Relaxed crystal structures

Ru2VO4F2 (C2/m), relaxed in r2SCAN+U:
{"group": "C2/m", "cell": {"a": 5.435, "b": 3.061, "c": 13.1, "beta": 90.53}, "sites": [["Ru", "4i", 0.3306, 0, 0.667], ["V", "2a", 0, 0, 0], ["O", "4i", 0.0007, 0, 0.2619], ["O", "4i", 0.3379, 0, 0.4022], ["F", "4i", 0.3298, 0, 0.9225]]}

Ru2VO4F2 (Pnnm), relaxed in r2SCAN+U:
{"group": "Pnnm", "cell": {"a": 4.56, "b": 13.749, "c": 3.152}, "sites": [["V", "2a", 0, 0, 0], ["Ru", "4g", 0.9492, 0.326, 0], ["O", "4g", 0.2752, 0.103, 0], ["F", "4g", 0.2881, 0.4369, 0], ["O", "4g", 0.3529, 0.7664, 0]]}

Ru2VO4F2 (P21/c), relaxed in r2SCAN+U:
{"group": "P2_1/c", "cell": {"a": 7.713, "b": 4.516, "c": 5.608, "beta": 88.32}, "sites": [["V", "2a", 0, 0, 0], ["Ru", "4e", 0.3411, -0.0071, 0.672], ["F", "4e", 0.099, 0.2812, 0.2191], ["O", "4e", 0.4376, 0.3, 0.8769], ["O", "4e", 0.7755, 0.3006, 0.5326]]}

Ru2VO4F2 (Cmmm), relaxed in r2SCAN+U:
{"group": "Cmmm", "cell": {"a": 6.433, "b": 19.391, "c": 3.149}, "sites": [["V", "2a", 0, 0, 0], ["V", "2c", 0.5, 0, 0.5], ["Ru", "4i", 0.5, 0.1765, 0], ["Ru", "4j", 0, 0.1638, 0.5], ["F", "4h", 0.1911, 0, 0.5], ["F", "4i", 0.5, 0.0669, 0], ["O", "4i", 0, 0.0981, 0], ["O", "4i", 0, 0.2272, 0], ["O", "8q", 0.3053, 0.1687, 0.5]]}

Ru2VO4F2 (Cmmm), relaxed in r2SCAN+U:
{"group": "Cmmm", "cell": {"a": 6.288, "b": 19.933, "c": 3.145}, "sites": [["Ru", "2a", 0, 0, 0], ["Ru", "2c", 0.5, 0, 0.5], ["Ru", "4i", 0.5, 0.1558, 0], ["V", "4j", 0, 0.1698, 0.5], ["O", "4h", 0.1927, 0, 0.5], ["O", "4i", 0.5, 0.0624, 0], ["F", "4i", 0, 0.104, 0], ["F", "4i", 0, 0.2343, 0], ["O", "8q", 0.3015, 0.1635, 0.5]]}

Ru2VO4F2 (P42/mnm), relaxed in r2SCAN+U:
{"group": "P4_2/mnm", "cell": {"a": 4.548, "c": 9.495}, "sites": [["V", "2a", 0, 0, 0], ["Ru", "4e", 0, 0, 0.318], ["F", "4f", 0.3013, 0.3013, 0], ["O", "8j", 0.3025, 0.3025, 0.3384]]}

Ru2VO4F2 (Pbcn), relaxed in r2SCAN+U:
{"group": "Pbcn", "cell": {"a": 13.854, "b": 5.578, "c": 5.08}, "sites": [["V", "4c", 0, 0.1745, 0.25], ["Ru", "8d", 0.1738, 0.3749, 0.7229], ["O", "8d", 0.0895, 0.3785, 0.3973], ["F", "8d", 0.0742, 0.119, 0.9058], ["O", "8d", 0.2525, 0.1266, 0.5556]]}

Ru2VO4F2 (C2/m), relaxed in r2SCAN+U:
{"group": "C2/m", "cell": {"a": 13.835, "b": 3.13, "c": 4.614, "beta": 96.25}, "sites": [["V", "2a", 0, 0, 0], ["Ru", "4i", 0.1737, 0.5, 0.5041], ["O", "4i", 0.1024, 0, 0.3105], ["F", "4i", 0.0616, 0.5, 0.8032], ["O", "4i", 0.2287, 0, 0.7561]]}

Ru2VO4F2 (Pmn21), relaxed in r2SCAN+U:
{"group": "Pmn2_1", "cell": {"a": 3.137, "b": 13.854, "c": 4.566}, "sites": [["V", "2a", 0, 0.0927, 0], ["Ru", "2a", 0, 0.736, 0.9442], ["Ru", "2a", 0, 0.42, 0.9554], ["F", "2a", 0, 0.981, 0.6894], ["F", "2a", 0, 0.8506, 0.2735], ["O", "2a", 0, 0.1921, 0.2732], ["O", "2a", 0, 0.6439, 0.6458], ["O", "2a", 0, 0.3216, 0.6507], ["O", "2a", 0, 0.5171, 0.2613]]}

Ru2VO4F2 (Pnnm), relaxed in r2SCAN+U:
{"group": "Pnnm", "cell": {"a": 4.561, "b": 41.66, "c": 3.136}, "sites": [["V", "2a", 0, 0, 0], ["V", "4g", 0.5031, 0.0615, 0.5], ["Ru", "4g", 0.9475, 0.1184, 0], ["Ru", "4g", 0.4592, 0.1703, 0.5], ["Ru", "4g", 0.9583, 0.2234, 0], ["F", "4g", 0.2094, 0.0229, 0.5], ["F", "4g", 0.6944, 0.0369, 0], ["F", "4g", 0.275, 0.0799, 0], ["O", "4g", 0.7752, 0.0945, 0.5], ["O", "4g", 0.1525, 0.1376, 0.5], ["O", "4g", 0.6482, 0.149, 0], ["O", "4g", 0.2656, 0.1912, 0], ["O", "4g", 0.7655, 0.2024, 0.5], ["O", "4g", 0.1519, 0.2445, 0.5]]}

Ru2VO4F2 (Pnnm), relaxed in r2SCAN+U:
{"group": "Pnnm", "cell": {"a": 4.605, "b": 14.037, "c": 3.049}, "sites": [["V", "2a", 0, 0, 0], ["Ru", "4g", 0.0546, 0.3264, 0], ["F", "4g", 0.3171, 0.1018, 0], ["O", "4g", 0.3176, 0.4348, 0], ["O", "4g", 0.2525, 0.7685, 0]]}

Ru2VO4F2 (Pc), relaxed in r2SCAN+U:
{"group": "Pc", "cell": {"a": 3.109, "b": 13.826, "c": 5.534, "beta": 123.96}, "sites": [["Ru", "2a", 0.0001, 0.0795, 0.0003], ["Ru", "2a", 0, 0.2351, 0.5], ["V", "2a", 0.0298, 0.4061, 0.0597], ["O", "2a", 0.3104, 0.1434, 0.8101], ["O", "2a", 0.3105, 0.1774, 0.31], ["O", "2a", 0.692, 0.0161, 0.1929], ["O", "2a", 0.7219, 0.3483, 0.2255], ["F", "2a", 0.3081, 0.4801, 0.8349], ["F", "2a", 0.7246, 0.3151, 0.7257]]}

Ru2VO4F2 (Pc), relaxed in r2SCAN+U:
{"group": "Pc", "cell": {"a": 7.732, "b": 4.587, "c": 5.54, "beta": 88.2}, "sites": [["V", "2a", 0, 0.7941, 0], ["Ru", "2a", 0.3447, 0.7753, 0.6765], ["Ru", "2a", 0.6627, 0.752, 0.327], ["O", "2a", 0.1053, 0.0455, 0.2076], ["F", "2a", 0.9105, 0.4513, 0.7994], ["O", "2a", 0.4422, 0.0591, 0.8752], ["O", "2a", 0.5671, 0.4424, 0.1272], ["O", "2a", 0.7693, 0.05, 0.5301], ["F", "2a", 0.2309, 0.4451, 0.4762]]}

Ru2VO4F2 (Pmn21), relaxed in r2SCAN+U:
{"group": "Pmn2_1", "cell": {"a": 3.128, "b": 27.571, "c": 4.585}, "sites": [["Ru", "2a", 0, 0.0383, 0], ["Ru", "2a", 0, 0.2064, 0.0628], ["Ru", "2a", 0, 0.7158, 0.0721], ["Ru", "2a", 0, 0.8723, 0.0653], ["V", "2a", 0, 0.3701, 0.0156], ["V", "2a", 0, 0.5355, 0.0305], ["O", "2a", 0, 0.157, 0.7541], ["O", "2a", 0, 0.2547, 0.369], ["O", "2a", 0, 0.3203, 0.7451], ["O", "2a", 0, 0.4914, 0.7256], ["O", "2a", 0, 0.7619, 0.3722], ["O", "2a", 0, 0.8256, 0.7546], ["O", "2a", 0, 0.9264, 0.3341], ["O", "2a", 0, 0.992, 0.6993], ["F", "2a", 0, 0.0913, 0.3386], ["F", "2a", 0, 0.4247, 0.3333], ["F", "2a", 0, 0.5934, 0.3215], ["F", "2a", 0, 0.6588, 0.7402]]}
